Relaxed structures: Pm-3m Sr3SnO(111) on P4/mmm MnPt(110)

2 cells of Sr3SnO(111) on 6 of MnPt(110), with [10-1] along [001]; the film is strained by +0.6% and −4.6% in the plane and +1.1% along its normal. The learned potential PET-MAD placed the film on the substrate, for up to three pairs of terminations. DFT then relaxed up to 6 Å on each side of the interface, with the rest of the substrate held and the rest of the film rigid, and the same atoms of each slab alone.

The interface (36 Mn, 8 O, 36 Pt, 8 Sn and 24 Sr atoms), relaxed in r2SCAN+rVV10:
112
Lattice="7.2976 0 0 0 11.9878 0 0 0 35.84" pbc="T T F"
Pt 1.824 0 6.578
Pt 5.473 0 6.578
Mn 0 1.998 6.578
Mn 3.649 1.998 6.578
Pt 1.824 3.996 6.578
Pt 5.473 3.996 6.578
Mn 0 5.994 6.578
Mn 3.649 5.994 6.578
Pt 1.824 7.992 6.578
Pt 5.473 7.992 6.578
Mn 0 9.99 6.578
Mn 3.649 9.99 6.578
Mn 0 0 8.576
Mn 3.649 0 8.576
Pt 1.824 1.998 8.576
Pt 5.473 1.998 8.576
Mn 0 3.996 8.576
Mn 3.649 3.996 8.576
Pt 1.824 5.994 8.576
Pt 5.473 5.994 8.576
Mn 0 7.992 8.576
Mn 3.649 7.992 8.576
Pt 1.824 9.99 8.576
Pt 5.473 9.99 8.576
Pt 1.824 0 10.574
Pt 5.473 0 10.574
Mn 0 1.998 10.574
Mn 3.649 1.998 10.574
Pt 1.824 3.996 10.574
Pt 5.473 3.996 10.574
Mn 0 5.994 10.574
Mn 3.649 5.994 10.574
Pt 1.824 7.992 10.574
Pt 5.473 7.992 10.574
Mn 0 9.99 10.574
Mn 3.649 9.99 10.574
Mn 3.649 -0.001 12.528
Pt 1.825 2.024 12.54
Pt 5.474 9.961 12.543
Mn 0.001 11.986 12.529
Pt 5.473 2.016 12.576
Mn 3.657 4.012 12.594
Mn 7.289 4.014 12.591
Pt 1.824 5.989 12.595
Pt 5.473 5.996 12.594
Mn 0.005 7.974 12.592
Mn 3.643 7.974 12.592
Pt 1.824 9.973 12.567
Pt 1.829 0.022 14.466
Pt 5.475 11.952 14.466
Mn 0.025 2.02 14.569
Mn 3.625 2.024 14.566
Pt 1.82 3.994 14.598
Pt 5.475 4.011 14.628
Pt 1.824 7.99 14.611
Pt 5.472 7.985 14.605
Mn 3.664 9.962 14.576
Mn 7.282 9.959 14.573
Mn 3.651 5.991 14.663
Mn 7.291 5.996 14.664
Mn 7.295 0.004 16.328
Mn 3.663 11.984 16.33
Pt 5.474 1.933 16.474
Pt 1.825 10.061 16.51
Pt 1.828 1.86 16.601
Mn 0.054 3.922 16.648
Mn 3.592 3.931 16.642
Pt 1.819 6.038 16.635
Mn 3.662 8.036 16.634
Mn 7.279 8.041 16.636
Pt 5.473 10.095 16.597
Pt 5.465 5.936 16.681
Sn 5.449 8.733 18.938
Sn 1.784 2.932 19.081
Sr 0.024 5.885 19.243
Sr 1.817 8.806 19.249
Sr 7.181 11.849 19.193
Sr 3.582 11.902 19.197
Sr 5.455 2.918 19.266
Sr 3.588 5.875 19.252
O 5.419 0.847 20.638
O 1.796 6.869 20.751
Sn 5.443 4.888 22.147
Sn 1.782 10.892 22.059
Sr 5.414 10.879 22.237
Sr 3.624 1.883 22.258
Sr 7.252 1.865 22.264
Sr 1.775 4.875 22.252
Sr 3.596 7.846 22.287
Sr 7.276 7.868 22.271
O 1.785 2.858 23.633
O 5.434 8.881 23.632
Sn 5.439 0.913 25.109
Sn 1.79 6.907 25.109
Sr 1.784 0.898 25.262
Sr 3.618 3.907 25.252
Sr 7.255 3.911 25.256
Sr 5.433 6.892 25.262
Sr 3.607 9.905 25.256
Sr 7.266 9.9 25.252
O 5.433 4.887 26.708
O 1.784 10.881 26.708
Sn 1.787 2.9 28.035
Sn 5.436 8.894 28.035
Sr 5.442 2.913 28.33
Sr 1.793 8.907 28.33
Sr 3.573 5.917 28.373
Sr 7.293 5.926 28.368
Sr 3.644 11.92 28.368
Sr 7.222 11.911 28.373
O 5.434 0.896 29.236
O 1.785 6.89 29.236

The strained slab of Pm-3m Sr3SnO(111) alone (8 O, 8 Sn and 24 Sr atoms), relaxed in r2SCAN+rVV10:
40
Lattice="7.2976 0 0 0 11.9878 0 0 0 23.04" pbc="T T F"
Sn 1.503 2.893 6.476
Sr 5.149 2.874 6.528
Sr 3.295 5.9 6.529
Sr 7.009 5.896 6.527
Sr 1.5 8.868 6.528
Sn 5.152 8.886 6.476
Sr 3.36 11.89 6.527
Sr 6.944 11.893 6.529
O 5.151 0.904 7.872
O 1.502 6.898 7.872
Sn 5.151 4.906 9.286
Sn 1.502 10.9 9.286
Sr 3.317 1.918 9.548
Sr 6.983 1.921 9.549
Sr 1.502 4.917 9.538
Sr 3.334 7.915 9.549
Sr 6.966 7.912 9.548
Sr 5.151 10.911 9.538
O 1.502 2.911 10.92
O 5.151 8.905 10.92
Sn 5.154 0.948 12.395
Sn 1.505 6.942 12.395
Sr 1.5 0.933 12.548
Sr 3.333 3.941 12.538
Sr 6.971 3.945 12.542
Sr 5.149 6.926 12.548
Sr 3.322 9.939 12.542
Sr 6.982 9.935 12.538
O 5.148 4.921 13.995
O 1.499 10.915 13.995
Sn 1.502 2.934 15.321
Sn 5.151 8.928 15.321
Sr 5.158 2.947 15.616
Sr 1.509 8.941 15.616
Sr 3.289 5.952 15.659
Sr 7.009 5.96 15.654
Sr 6.938 11.945 15.659
Sr 3.36 11.954 15.654
O 5.15 0.931 16.523
O 1.501 6.925 16.523

The interface (36 Mn, 8 O, 36 Pt, 8 Sn and 24 Sr atoms), relaxed in r2SCAN+rVV10:
112
Lattice="7.2976 0 0 0 11.9878 0 0 0 35.84" pbc="T T F"
Pt 1.824 0 7.06
Pt 5.473 0 7.06
Mn 0 1.998 7.06
Mn 3.649 1.998 7.06
Pt 1.824 3.996 7.06
Pt 5.473 3.996 7.06
Mn 0 5.994 7.06
Mn 3.649 5.994 7.06
Pt 1.824 7.992 7.06
Pt 5.473 7.992 7.06
Mn 0 9.99 7.06
Mn 3.649 9.99 7.06
Mn 0 0 9.058
Mn 3.649 0 9.058
Pt 1.824 1.998 9.058
Pt 5.473 1.998 9.058
Mn 0 3.996 9.058
Mn 3.649 3.996 9.058
Pt 1.824 5.994 9.058
Pt 5.473 5.994 9.058
Mn 0 7.992 9.058
Mn 3.649 7.992 9.058
Pt 1.824 9.99 9.058
Pt 5.473 9.99 9.058
Pt 1.824 0 11.056
Pt 5.473 0 11.056
Mn 0 1.998 11.056
Mn 3.649 1.998 11.056
Pt 1.824 3.996 11.056
Pt 5.473 3.996 11.056
Mn 0 5.994 11.056
Mn 3.649 5.994 11.056
Pt 1.824 7.992 11.056
Pt 5.473 7.992 11.056
Mn 0 9.99 11.056
Mn 3.649 9.99 11.056
Pt 1.859 1.984 13.023
Pt 5.438 1.984 13.023
Mn 0 4.014 13.034
Mn 3.649 4.018 13.011
Pt 1.809 6.031 13.046
Pt 5.489 6.031 13.046
Mn 0.001 8.004 13.091
Mn 3.649 8.004 13.1
Pt 1.828 9.965 13.082
Pt 5.471 9.964 13.082
Mn 0 11.949 13.057
Mn 3.649 11.95 13.075
Mn 0.001 1.97 14.86
Mn 3.647 1.983 15.038
Pt 1.854 4.036 14.96
Pt 5.441 4.037 14.96
Mn 3.65 6.007 15.04
Mn 0 6.025 15.147
Pt 1.815 7.993 15.122
Pt 5.485 7.991 15.12
Pt 1.824 11.926 15.058
Pt 5.474 11.924 15.059
Mn 0.002 9.96 15.168
Mn 3.649 9.998 15.224
Pt 1.651 2.032 16.778
Pt 5.642 2.031 16.77
Mn 7.296 4.036 16.853
Mn 3.644 0.197 17.109
Mn 3.646 3.836 17.116
Pt 1.993 5.902 17.058
Pt 5.304 5.901 17.065
Mn 3.653 8.016 17.078
Mn 0.002 11.956 17.128
Mn -0.001 7.85 17.215
Pt 1.81 9.965 17.2
Pt 5.494 9.963 17.197
O 3.665 0.78 18.93
O 0.013 7.138 19.004
Sn 0.015 10.791 19.63
Sr 1.834 1.91 19.684
Sr 5.5 1.915 19.675
Sn 3.666 5.015 19.686
Sr 0.022 4.976 19.751
Sr 3.672 10.726 19.817
Sr 1.899 7.917 19.883
Sr 5.428 7.911 19.895
O 0.013 2.944 21.365
O 3.659 8.914 21.544
Sr 0.006 0.922 22.76
Sr 1.823 3.909 22.774
Sr 5.493 3.916 22.763
Sn 3.661 0.922 22.895
Sn 0.012 6.908 22.944
Sr 3.653 6.908 22.875
Sr 1.841 9.909 22.858
Sr 5.467 9.902 22.875
O 3.661 4.921 24.345
O 0.012 10.915 24.345
Sr 3.662 2.923 25.793
Sr 1.846 5.917 25.799
Sr 5.476 5.92 25.798
Sr 0.013 8.917 25.793
Sr 1.827 11.914 25.798
Sr 5.495 11.911 25.799
Sn 0.017 2.931 25.978
Sn 3.665 8.925 25.978
O 3.663 0.94 27.456
O 0.014 6.934 27.456
Sr 1.867 1.944 28.786
Sr 5.467 1.942 28.781
Sr 0.01 4.95 28.797
Sn 3.667 4.948 28.771
Sr 1.818 7.936 28.781
Sr 5.516 7.937 28.786
Sn 0.019 10.942 28.771
Sr 3.659 10.944 28.797

The strained slab of Pm-3m Sr3SnO(111) alone (8 O, 8 Sn and 24 Sr atoms), relaxed in r2SCAN+rVV10:
40
Lattice="7.2976 0 0 0 11.9878 0 0 0 23.04" pbc="T T F"
O 3.67 0.717 6.58
O 0.019 6.708 6.58
Sr 0.043 4.588 6.937
Sr 3.683 10.584 6.937
Sr 5.415 1.695 7.543
Sr 1.927 1.673 7.575
Sr 1.758 7.69 7.554
Sr 5.567 7.664 7.561
Sn 3.661 4.818 7.668
Sn 0.016 10.812 7.668
O 0.019 2.933 9.012
O 3.668 8.926 9.011
Sr 1.829 4.017 10.361
Sr 5.505 4.024 10.352
Sr 1.859 10.019 10.356
Sr 5.48 10.009 10.356
Sr 0.006 1.014 10.552
Sr 3.659 7.008 10.551
Sn 3.67 0.993 10.736
Sn 0.02 6.987 10.736
O 3.667 4.983 12.036
O 0.018 10.977 12.036
Sr 3.668 2.985 13.484
Sr 1.852 5.979 13.49
Sr 5.483 5.982 13.489
Sr 0.019 8.979 13.484
Sr 1.834 11.976 13.489
Sr 5.501 11.973 13.49
Sn 0.023 2.993 13.669
Sn 3.672 8.987 13.669
O 3.67 1.002 15.148
O 0.021 6.996 15.148
Sr 1.873 2.006 16.477
Sr 5.473 2.004 16.472
Sr 0.017 5.012 16.488
Sn 3.674 5.01 16.462
Sr 1.825 7.998 16.472
Sr 5.522 8 16.477
Sn 0.025 11.004 16.462
Sr 3.666 11.006 16.488
